Relaxed structures from a DFT study of these cases:
- an O vacancy with added H near the interface of amorphous Al2O3 on amorphous InGaZnO4
- an O vacancy near the interface of amorphous Al2O3 on amorphous InGaZnO4

They can include metastable forms and reference structures, such as a clean host or a free molecule. Learned potentials proposed many of the starting structures, and made any amorphous part.

A periodic cell (Al52Ga20HIn20O157Zn20, charge +2, net moment 1 μB), relaxed in r2SCAN:
270
Lattice="11 0 0 0 11 0 0 0 25.6374" pbc="T T T"
O 7.559 9.491 0.225
O 0.272 9.917 0.225
Ga 8.291 3.757 0.312
In 2.566 3.962 0.504
O 5.686 7.19 0.649
Zn 6.937 0.268 0.676
Zn 3.539 0.556 0.686
Ga 5.683 5.308 1.08
O 8.957 5.335 1.087
In 3.567 7.523 1.079
O 1.384 7.723 1.133
In 9.399 9.095 1.055
O 5.829 3.238 1.169
In 10.939 6.145 1.168
O 3.83 5.394 1.334
O 9.079 2.67 1.608
Zn 10.986 2.902 1.635
O 3.331 9.829 1.604
O 0.402 0.974 1.734
O 3.081 2.214 1.656
Zn 1.451 9.65 1.833
O 0.924 4.486 2.19
O 5.822 0.301 2.358
O 9.639 7.55 2.543
O 8.785 10.608 2.468
Ga 5.78 2.134 2.571
O 6.39 5.575 2.866
Zn 8.44 5.823 2.941
Ga 10.36 0.317 3.081
O 4.288 7.719 3.097
Ga 2.843 2.041 3.451
Zn 8.848 2.897 3.505
O 0.395 9.743 3.5
In 4.261 9.901 3.495
O 1.045 6.731 3.739
O 7.144 2.121 3.828
O 4.594 2.71 3.903
Zn 4.979 4.718 3.964
Ga 1.339 4.89 3.985
Ga 10.725 7.999 3.98
In 7.362 10.937 4.122
O 2.915 0.391 4.211
O 9.355 4.571 4.258
Zn 2.864 7.148 4.28
In 6.024 7.346 4.292
O 1.633 3.031 4.369
O 10.099 1.482 4.486
O 6.005 9.415 4.493
O 3.21 5.217 4.593
O 7.919 6.926 5.007
Zn 1.584 10.208 5.04
O 2.95 8.86 5.149
Ga 5.76 2.457 5.486
O 6.174 4.278 5.538
O 8.739 10.069 5.481
Zn 0.144 2.96 5.657
O 10.652 8.16 5.788
O 0.864 4.92 5.937
O 6.647 0.943 5.966
In 8.276 5.022 5.952
O 5.077 6.86 6.151
In 2.824 4.09 6.409
In 9.757 0.55 6.461
O 4.194 2.378 6.608
In 8.647 8.254 6.583
Zn 0.294 6.564 6.729
O 0.812 10.774 6.742
In 3.883 8.326 6.938
Zn 2.79 0.956 7.06
O 9.778 2.62 7.056
O 1.551 2.529 7.168
O 4.185 10.442 7.325
Zn 5.67 5.402 7.352
O 9.398 6.338 7.386
O 1.745 7.712 7.632
In 6.383 10.857 7.678
O 7.453 4.426 7.794
O 7.062 8.86 7.852
Ga 0.81 9.318 7.896
O 4.029 4.535 8.105
O 8.467 0.431 8.166
In 8.117 2.564 8.514
Ga 4.446 2.71 8.553
O 6.106 1.867 8.675
O 10.141 9.089 8.695
In 0.278 3.029 8.755
Zn 8.542 5.549 9.003
O 4.203 8.356 9.052
O 3.335 1.208 9.156
Ga 3.886 10.268 9.215
O 5.987 6.123 9.27
O 1.972 9.813 9.341
O 9.492 3.851 9.632
Zn 2.292 7.694 9.598
O 10.943 1.197 9.704
In 6.304 8.158 9.668
O 5.663 10.412 9.934
O 1.71 3.812 10.049
In 9.372 10.93 10.011
Zn 1.652 0.538 10.147
Ga 10.021 7.917 10.175
Ga 4.72 5.264 10.26
O 8.366 7.053 10.267
O 4.606 3.396 10.403
O 0.564 6.999 10.441
Zn 6.156 1.351 10.604
O 8.11 1.552 10.616
O 3.229 6.384 10.733
Ga 2.96 2.941 11.184
O 9.773 9.375 11.369
In 1.379 5.357 11.496
In 9.29 2.974 11.635
O 2.221 1.375 11.771
O 3.364 9.284 11.829
Zn 7.561 6.19 11.93
O 5.888 8.412 11.946
O 5.435 5.876 12.012
Ga 4.211 7.451 12.004
Zn 5.049 10.281 12.173
O 5.226 1.191 12.271
O 10.822 4.229 12.31
O 7.979 4.411 12.421
O 2.868 4.175 12.547
O 10.183 1.313 12.781
Ga 0.999 1.267 13.114
Ga 9.788 8.83 13.133
O 8.314 7.632 13.235
Ga 2.274 9.079 13.321
Zn 4.453 4.814 13.366
O 3.208 7.318 13.537
O 0.533 8.129 13.475
Ga 6.696 8.342 13.723
Ga 5.933 1.872 13.802
O 7.764 2.132 13.907
O 1.461 10.699 13.933
Al 0.024 4.05 14.026
O 6.329 10.111 13.991
Al 7.708 3.984 14.114
O 5.793 3.675 14.172
O 1.091 5.419 14.315
O 1.008 2.616 14.373
O 9.514 9.906 14.582
In 9.302 1.007 14.741
O 9.46 3.891 14.865
Al 0.67 7.034 14.864
H 3.337 3 15.037
O 7.391 5.505 15.085
O 3.133 9.242 15.084
O 5.693 7.575 15.198
O 4.045 5.661 15.304
Al 3.685 7.529 15.33
Al 6.288 10.797 15.581
O 10.154 7.211 15.705
Al 1.956 10.411 15.677
O 2.988 3.415 15.834
Al 2.187 5.129 15.805
Al 5.764 5.741 15.837
Al 8.537 6.492 16.13
O 1.993 6.932 16.055
Al 9.796 8.985 16.112
O 7.822 0.292 16.236
Al 1.171 2.415 16.174
O 2.219 1.013 16.286
O 8.124 8.309 16.288
O 10.422 1.845 16.396
O 0.468 9.637 16.369
O 0.638 4.193 16.509
Al 9.723 3.547 16.703
O 5.504 9.771 16.749
O 5.592 4.336 17.028
Al 6.49 8.245 16.954
O 7.953 2.813 17.202
O 8.898 5.116 17.23
Al 4.008 3.707 17.318
O 6.765 6.46 17.338
O 4.076 7.658 17.283
Al 7.245 4.347 17.675
O 2.753 5.012 17.717
O 2.715 10.157 17.653
Al 7.819 1.156 17.787
Al 4.19 9.318 17.854
O 4.163 2.177 18.076
O 1.461 2.479 18.098
Al 0.965 9.558 18.091
Al 2.582 1.018 18.178
Al 2.724 6.834 18.168
Al 1.048 4.248 18.468
O 10.158 9.072 18.513
O 6.376 0.552 18.62
O 10.212 3.436 18.552
O 1.388 7.927 18.551
O 6.749 8.541 18.713
O 9.261 0.788 18.756
Al 10.815 1.756 18.808
O 0.129 5.727 18.793
O 0.833 0.169 18.858
Al 9.44 5.033 19.226
Al 7.22 6.828 19.17
Al 10.709 7.41 19.248
O 8.958 6.831 19.316
O 7.47 4.751 19.367
Al 5.072 1.529 19.522
O 4.527 9.331 19.622
Al 9.441 10.259 19.657
O 3.44 6.684 19.817
Al 6.341 9.979 19.823
O 3.324 0.816 19.866
O 1.855 4.209 20.219
O 5.933 6.391 20.316
O 0.418 1.874 20.519
O 5.983 2.807 20.46
O 7.958 10.193 20.52
Al 4.807 7.738 20.702
Al 0.951 0.147 20.764
Al 6.141 4.631 20.805
O 2.044 9.718 20.839
O 5.541 0.357 20.892
O 9.778 4.712 20.945
Al 2.914 5.452 20.96
O 0.09 7.453 20.973
Al 3.734 10.424 20.973
O 10.414 10.331 21.084
Al 1.303 3.028 21.444
O 6.172 8.774 21.431
O 4.342 4.568 21.584
Al 6.586 1.659 21.843
Al 0.046 5.781 21.825
Al 1.638 8.143 21.763
O 3.598 8.21 21.973
O 1.826 6.257 22.092
Al 7.554 9.611 22.15
O 8.252 2.345 22.252
O 7.178 4.871 22.299
Al 8.857 4.203 22.395
O 2.684 2.443 22.46
O 0.995 0.402 22.559
O 0.468 4.001 22.626
O 3.845 10.912 22.765
Al 4.116 3.391 22.908
Al 10.576 10.212 22.89
O 6.951 0.1 23.009
O 9.028 9.07 22.996
O 5.59 2.426 23.123
O 9.775 5.942 23.092
Al 2.457 0.856 23.311
O 0.729 8.805 23.264
O 5.004 6.411 23.579
Al 4.133 7.886 23.617
Al 6.566 5.761 23.719
Al 9.263 7.459 23.778
Al 5.324 10.819 23.758
Al 8.709 1.739 23.877
O 9.984 0.53 24.185
O 9.316 3.55 24.19
O 7.563 7.166 24.199
O 5.35 9.106 24.232
Al 0.104 3.947 24.323
O 4.031 3.486 24.677
O 2.819 8.043 24.753
O 2.144 0.555 24.974
Al 5.697 2.662 25.015
Al 1.035 8.384 25.012
O 6.684 4.606 25.096
O 5.185 0.82 25.23
O 7.495 1.967 25.176
O 0.989 5.164 25.213
O 10.249 7.665 25.243
Al 6.549 8.23 25.208
O 0.573 2.586 25.338
Al 0.434 0.752 25.5

A periodic cell (Al52Ga20HIn20O157Zn20, charge +2, net moment 1 μB), relaxed in r2SCAN:
270
Lattice="11 0 0 0 11 0 0 0 25.6374" pbc="T T T"
O 7.56 9.48 0.198
O 0.278 9.905 0.209
Ga 8.307 3.739 0.306
In 2.571 3.937 0.509
Zn 7 0.263 0.741
Zn 3.57 0.535 0.698
O 5.68 7.18 0.652
In 9.398 9.091 1.017
Ga 5.686 5.289 1.064
O 8.955 5.325 1.069
In 10.934 6.134 1.145
In 3.562 7.497 1.103
O 1.388 7.715 1.139
O 5.824 3.225 1.162
O 3.834 5.369 1.345
O 9.1 2.66 1.605
O 0.397 0.959 1.728
O 3.103 2.178 1.693
Zn 0.005 2.896 1.654
O 3.285 9.875 1.698
Zn 1.413 9.64 1.837
O 0.934 4.5 2.156
O 5.785 0.3 2.383
O 8.709 10.646 2.38
O 9.609 7.548 2.497
Ga 5.704 2.137 2.566
O 6.369 5.572 2.847
Zn 8.408 5.83 2.911
Ga 10.285 0.328 3.033
O 4.242 7.717 3.116
Ga 2.807 2.038 3.482
Zn 8.809 2.917 3.487
O 0.316 9.746 3.471
In 4.162 9.905 3.588
O 1.008 6.723 3.743
O 7.092 2.165 3.809
O 4.552 2.719 3.924
Zn 4.931 4.737 3.926
Ga 10.669 7.979 3.944
Ga 1.29 4.885 3.977
In 7.284 10.948 4.082
O 9.363 4.588 4.222
O 1.514 3.019 4.267
Zn 2.83 7.123 4.309
In 5.984 7.358 4.285
O 10.021 1.479 4.444
O 2.861 0.469 4.472
O 3.162 5.188 4.593
O 5.922 9.436 4.552
O 7.89 6.929 4.945
O 2.862 8.871 5.136
Zn 1.404 10.122 5.081
O 8.673 10.047 5.383
Ga 5.801 2.524 5.465
O 6.165 4.351 5.503
Zn 0.132 2.912 5.614
O 10.612 8.164 5.746
In 8.279 5.037 5.915
O 6.668 0.992 5.958
O 0.847 4.911 5.964
O 4.981 6.88 6.124
In 9.636 0.545 6.392
In 2.803 4.146 6.463
In 8.599 8.251 6.512
Zn 2.926 0.978 6.561
O 4.248 2.479 6.619
Zn 0.274 6.587 6.714
O 0.622 10.754 6.734
In 3.834 8.378 6.934
O 9.769 2.618 7.019
O 1.602 2.443 7.058
Zn 5.661 5.439 7.308
O 9.373 6.362 7.346
O 4.125 10.52 7.277
O 1.683 7.778 7.624
In 6.367 10.863 7.635
O 7.438 4.447 7.762
O 7.028 8.855 7.772
Ga 0.725 9.368 7.939
O 8.442 0.462 8.155
O 4.019 4.578 8.161
In 8.085 2.586 8.493
Ga 4.42 2.716 8.58
In 0.262 2.939 8.617
O 6.089 1.908 8.672
O 10.071 9.126 8.784
Zn 8.548 5.565 8.952
O 4.144 8.453 9.047
O 5.948 6.197 9.2
Ga 3.844 10.386 9.173
O 3.357 1.283 9.329
O 1.918 9.886 9.35
O 9.499 3.859 9.577
Zn 2.251 7.785 9.566
In 6.283 8.22 9.624
O 5.688 10.422 9.777
O 10.845 1.32 9.926
O 1.648 3.798 9.904
In 9.326 10.893 10.004
Ga 4.632 5.328 10.123
Zn 1.591 0.579 10.173
O 8.33 6.97 10.309
Ga 9.924 7.936 10.252
O 0.518 7.087 10.401
Zn 6.155 1.205 10.52
O 4.56 3.478 10.452
O 8.094 1.522 10.656
O 3.181 6.462 10.683
Ga 2.884 2.947 11.092
In 1.243 5.373 11.256
In 9.451 2.886 11.493
O 9.716 9.362 11.477
O 2.188 1.406 11.801
Zn 7.432 6.016 11.847
O 5.384 5.937 11.927
Ga 4.207 7.584 11.895
O 5.895 8.499 11.916
O 3.414 9.4 11.963
O 5.419 1.28 12.302
O 10.713 4.348 12.302
O 7.786 4.12 12.446
O 2.568 4.213 12.427
Zn 5.12 10.363 12.536
O 10.181 1.393 12.92
Ga 1.027 1.254 13.181
Ga 6.227 2.619 13.173
Zn 3.993 5.142 13.204
Ga 9.738 8.771 13.237
O 8.325 7.469 13.259
Ga 2.237 9.032 13.358
O 3.274 7.244 13.475
O 0.513 8.115 13.62
Ga 6.673 8.167 13.646
Al 0.233 4.084 13.942
O 1.483 10.685 13.974
O 5.375 3.953 14.078
O 6.468 9.953 14.082
Al 8.161 4.04 14.193
O 7.65 2.323 14.304
O 1.14 2.644 14.383
O 1.1 5.496 14.457
O 9.453 9.886 14.679
In 9.305 1.046 14.82
O 9.737 3.934 14.894
H 3.473 3.084 15.106
O 7.479 5.384 15.116
Al 0.616 7.08 15.072
O 5.673 7.307 15.111
O 3.139 9.156 15.08
Al 5.661 5.269 15.324
O 3.885 5.624 15.314
Al 3.723 7.46 15.309
Al 6.976 10.039 15.746
Al 2.02 10.389 15.696
O 3.03 3.389 15.91
Al 2.188 5.131 15.915
O 10.058 7.303 15.888
Al 1.271 2.417 16.195
Al 8.465 6.507 16.243
O 2.003 6.957 16.217
O 7.882 8.453 16.233
O 2.283 0.989 16.308
Al 9.77 9.074 16.317
O 8.054 0.224 16.38
O 10.512 1.86 16.418
O 0.522 9.623 16.367
O 0.727 4.181 16.613
O 5.585 9.643 16.736
Al 9.857 3.563 16.765
O 5.632 4.336 16.91
Al 6.217 7.935 17.04
O 8.015 2.842 17.231
O 9.02 5.104 17.245
O 4.218 7.635 17.32
Al 4.068 3.726 17.366
O 6.993 6.377 17.43
Al 7.289 4.421 17.626
O 2.769 10.129 17.644
Al 7.854 1.2 17.845
O 2.823 5.013 17.792
Al 4.27 9.352 17.862
O 4.235 2.198 18.119
O 1.531 2.448 18.141
Al 1.021 9.562 18.079
Al 2.658 1.018 18.186
Al 2.756 6.85 18.174
O 10.108 9.088 18.385
Al 1.125 4.226 18.532
O 6.417 0.514 18.631
O 10.293 3.424 18.603
O 1.413 7.957 18.609
O 9.3 0.828 18.822
Al 10.878 1.742 18.839
O 0.205 5.716 18.833
O 6.705 8.435 18.753
O 0.861 0.134 18.876
Al 9.495 5.008 19.24
Al 7.298 6.787 19.251
Al 10.763 7.386 19.269
O 7.521 4.727 19.37
O 9.033 6.822 19.364
Al 5.13 1.504 19.54
O 4.553 9.328 19.637
Al 9.475 10.265 19.643
O 3.476 6.685 19.828
Al 6.375 9.93 19.825
O 3.384 0.788 19.862
O 1.909 4.183 20.255
O 5.97 6.347 20.355
O 0.477 1.843 20.546
O 6.035 2.777 20.478
O 7.998 10.129 20.504
Al 4.85 7.716 20.709
Al 0.99 0.116 20.782
Al 6.188 4.591 20.819
O 5.59 0.329 20.908
O 2.096 9.71 20.866
O 9.819 4.693 20.96
Al 2.963 5.442 20.977
O 0.13 7.452 20.991
Al 3.784 10.411 20.99
O 10.456 10.282 21.069
O 6.205 8.748 21.446
Al 1.346 3.005 21.472
O 4.379 4.536 21.597
Al 0.083 5.766 21.839
Al 1.684 8.129 21.775
Al 6.622 1.634 21.861
O 3.636 8.183 21.985
O 1.862 6.241 22.101
Al 7.587 9.59 22.153
O 8.286 2.321 22.261
O 7.216 4.843 22.312
Al 8.895 4.179 22.406
O 2.717 2.407 22.477
O 1.017 0.371 22.577
O 0.503 3.984 22.638
O 3.883 10.896 22.78
Al 4.143 3.363 22.921
Al 10.605 10.182 22.894
O 6.993 0.078 23.02
O 9.06 9.049 22.997
O 5.618 2.398 23.137
O 9.802 5.921 23.098
Al 2.485 0.822 23.327
O 0.766 8.785 23.27
O 5.023 6.384 23.594
Al 4.155 7.862 23.632
Al 6.588 5.737 23.72
Al 9.28 7.435 23.777
Al 5.363 10.8 23.779
Al 8.73 1.717 23.887
O 10.009 0.514 24.188
O 9.347 3.529 24.196
O 7.579 7.146 24.201
O 5.367 9.085 24.231
Al 0.131 3.935 24.331
O 4.045 3.456 24.688
O 2.846 8.038 24.775
O 2.171 0.532 24.99
Al 5.716 2.633 25.025
Al 1.056 8.37 25.015
O 6.698 4.587 25.095
O 7.518 1.953 25.187
O 1.011 5.165 25.199
O 10.269 7.651 25.233
Al 6.556 8.206 25.208
O 5.216 0.795 25.252
O 0.616 2.579 25.347
Al 0.456 0.742 25.5

A periodic cell (Al52Ga20HIn20O157Zn20, charge +3), relaxed in r2SCAN:
270
Lattice="11 0 0 0 11 0 0 0 25.6374" pbc="T T T"
O 0.245 9.94 0.228
Ga 8.296 3.748 0.306
O 7.53 9.488 0.255
In 2.554 3.986 0.493
O 5.617 7.182 0.576
Zn 6.936 0.273 0.745
Zn 3.533 0.57 0.7
O 8.905 5.356 1.049
In 9.383 9.106 1.034
Ga 5.676 5.318 1.055
In 10.905 6.165 1.141
In 3.536 7.513 1.11
O 1.377 7.745 1.142
O 5.862 3.297 1.171
O 3.822 5.386 1.391
O 9.14 2.699 1.614
O 0.413 1.003 1.747
O 3.137 2.233 1.688
Zn 0.041 2.96 1.707
O 3.259 9.909 1.702
Zn 1.389 9.656 1.841
O 0.938 4.599 2.173
O 5.742 0.341 2.413
O 8.687 10.656 2.421
O 9.604 7.562 2.517
Ga 5.66 2.191 2.555
O 6.345 5.656 2.844
Zn 8.382 5.845 2.898
Ga 10.269 0.369 3.007
O 4.254 7.761 3.126
Ga 2.8 2.116 3.472
Zn 8.779 2.971 3.476
O 0.285 9.775 3.474
In 4.19 9.967 3.55
O 7.068 2.214 3.768
O 1.026 6.79 3.795
O 4.53 2.808 3.917
Zn 4.866 4.827 3.929
Ga 1.312 4.947 4.017
Ga 10.652 8.001 3.978
In 7.278 0.017 4.097
O 1.429 3.053 4.158
O 9.325 4.639 4.217
Zn 2.84 7.185 4.335
In 6.012 7.417 4.28
O 9.979 1.485 4.436
O 2.893 0.55 4.469
O 5.906 9.501 4.598
O 3.137 5.253 4.733
O 7.89 6.996 4.995
Zn 1.429 10.218 5.006
O 2.888 8.964 5.122
Ga 5.775 2.623 5.442
O 6.183 4.433 5.444
Zn 0.131 2.916 5.546
O 8.541 10.099 5.535
O 10.573 8.193 5.779
O 6.681 1.109 5.929
In 8.298 5.082 5.943
O 0.776 4.943 5.974
O 5.087 7.011 6.186
In 9.666 0.591 6.38
Zn 2.974 1.109 6.493
O 4.264 2.59 6.646
In 8.579 8.279 6.586
O 0.629 10.802 6.646
In 2.674 4.298 6.748
Zn 0.228 6.624 6.773
O 9.67 2.743 6.898
In 3.902 8.529 6.875
O 1.565 2.456 7.019
Zn 5.652 5.451 7.219
O 4.225 10.667 7.327
O 9.305 6.407 7.407
O 1.741 7.839 7.599
In 6.456 10.925 7.558
O 7.347 4.512 7.758
Ga 0.859 9.47 7.892
O 7.063 8.965 7.983
O 8.52 0.524 8.148
O 4.15 4.688 8.174
In 0.107 3.233 8.441
In 8.056 2.64 8.453
O 6.14 1.813 8.627
Ga 4.596 2.879 8.556
O 10.262 9.223 8.802
O 1.421 4.645 9.033
O 4.132 8.522 8.973
Zn 8.354 5.67 9.073
O 1.985 10.23 9.19
Ga 3.835 10.503 9.186
Zn 2.451 7.557 9.438
O 3.503 1.58 9.504
O 9.358 3.906 9.548
O 6.296 6.228 9.63
In 6.121 8.286 9.714
O 10.838 1.593 9.795
Zn 1.596 0.953 9.944
In 9.448 -0.001 9.981
O 5.497 10.505 10.122
Ga 10.336 8.039 10.258
O 5.07 3.473 10.417
O 9.027 6.822 10.461
Zn 6.231 1.421 10.606
Ga 5.069 5.291 10.627
O 8.123 1.503 10.669
O 3.455 6.345 10.686
O 0.949 7.267 10.653
In 1.469 5.184 11.018
Ga 3.646 2.448 11.34
In 9.496 2.932 11.433
O 9.763 9.478 11.397
O 2.238 1.259 11.738
O 3.191 9.297 11.739
O 5.721 8.296 11.87
O 2.911 3.983 12.045
Ga 3.967 7.531 12.032
Zn 4.903 10.265 12.043
Zn 9.181 5.914 12.147
O 5.024 1.443 12.224
O 8.076 4.323 12.302
O 10.805 4.518 12.26
O 5.214 5.846 12.534
O 10.259 1.309 12.628
Ga 1.077 1.244 13.095
Ga 9.527 8.945 13.145
Ga 1.915 9.129 13.052
Ga 6.521 7.093 13.194
O 8.326 7.505 13.175
O 0.285 8.213 13.413
Zn 3.544 4.997 13.534
O 2.87 7.504 13.561
O 5.775 10.496 13.848
Ga 5.858 1.326 13.863
O 7.467 2.16 13.959
Al 7.849 3.924 13.961
O 1.552 10.664 14.012
Al 0.086 4.229 14.122
O 1.576 5.265 14.095
O 0.955 2.603 14.274
Al 0.714 6.816 14.42
O 9.423 10.17 14.512
In 9.419 1.3 14.561
O 10.149 6 14.621
O 9.444 3.531 14.683
O 7.18 5.491 14.73
O 5.626 7.702 14.76
Al 5.226 9.417 15.07
O 3.449 9.334 15.232
O 4.011 5.796 15.321
Al 3.349 7.505 15.41
O 5.341 1.917 15.555
Al 8.696 6.26 15.657
O 2.944 3.491 15.828
Al 2.052 10.394 15.791
Al 5.734 5.971 15.944
O 1.698 6.975 15.871
H 6.233 1.957 16.016
Al 2.176 5.124 15.989
Al 1.345 2.496 16.072
O 0.507 4.207 16.16
O 8.804 7.975 16.174
Al 9.717 9.539 16.188
O 2.266 1.02 16.343
O 10.475 1.789 16.37
O 0.485 9.691 16.435
Al 4.408 3.043 16.645
Al 9.873 3.516 16.612
O 5.712 9.514 16.736
O 5.677 4.334 16.826
O 8.663 4.861 16.801
O 8.268 10.316 16.908
O 7.593 2.313 17.036
Al 7.313 8.696 17.122
O 6.758 6.811 17.16
O 3.899 7.599 17.248
Al 7.265 3.961 17.564
O 2.801 10.091 17.679
O 2.536 5.22 17.775
Al 4.324 9.214 17.845
Al 7.838 0.777 17.865
O 4.189 2.087 18.085
O 1.4 2.601 18.083
Al 2.587 1.023 18.222
Al 0.99 9.518 18.195
O 9.896 3.331 18.425
Al 2.774 6.843 18.391
O 1.36 7.837 18.582
O 6.337 0.356 18.69
Al 1.349 4.297 18.709
O 10.237 9.049 18.715
O 0.9 0.218 18.828
Al 10.783 1.782 18.767
O 9.29 0.762 18.88
O 0.105 5.524 18.886
O 7.133 8.595 18.871
Al 7.243 6.758 18.99
O 7.446 4.62 19.193
O 8.981 6.638 19.172
Al 10.691 7.299 19.249
Al 9.423 4.867 19.299
Al 5.067 1.427 19.552
O 4.655 9.206 19.618
Al 9.442 10.231 19.776
O 3.329 0.743 19.923
Al 6.409 9.925 19.943
O 3.504 6.688 19.99
O 6.008 6.349 20.214
O 1.985 4.205 20.384
O 0.445 1.929 20.485
O 5.998 2.731 20.464
Al 0.986 0.184 20.742
Al 6.165 4.576 20.734
O 7.981 10.326 20.693
Al 4.931 7.687 20.8
O 1.998 9.677 20.778
O 5.537 0.286 20.98
O 9.764 4.618 21.007
O 0.062 7.364 20.989
Al 3.732 10.285 21.037
Al 2.998 5.466 21.142
O 10.464 10.363 21.145
Al 1.33 2.985 21.524
O 6.28 8.72 21.505
O 4.429 4.54 21.64
Al 6.606 1.61 21.846
Al 1.59 8.149 21.753
Al 0.056 5.737 21.878
O 3.66 8.396 21.957
O 1.857 6.317 22.177
O 8.241 2.333 22.28
O 7.17 4.862 22.257
Al 7.596 9.625 22.263
Al 8.817 4.157 22.438
O 1.037 0.457 22.543
O 2.721 2.439 22.513
O 0.523 4.02 22.665
O 3.848 10.909 22.825
Al 4.167 3.347 22.928
Al 10.62 10.252 22.921
O 7.011 0.122 23.119
O 9.771 5.918 23.126
O 9.081 9.081 23.063
O 5.603 2.346 23.157
Al 2.482 0.859 23.346
O 0.766 8.843 23.271
O 5.019 6.537 23.385
Al 4.138 8.002 23.614
Al 6.536 5.79 23.651
Al 9.263 7.445 23.792
Al 5.342 10.896 23.799
Al 8.672 1.694 23.892
O 10.015 0.562 24.203
O 9.324 3.529 24.203
O 7.55 7.177 24.19
Al 0.099 3.967 24.348
O 5.362 9.172 24.26
O 4.057 3.518 24.689
O 2.839 8.082 24.779
O 2.135 0.558 25.003
Al 5.721 2.697 25.035
O 6.644 4.62 25.029
Al 1.044 8.405 25.016
O 7.506 1.987 25.226
O 0.989 5.207 25.199
O 10.26 7.672 25.244
Al 6.536 8.241 25.2
O 5.197 0.855 25.302
O 0.62 2.632 25.379
Al 0.434 0.793 25.522
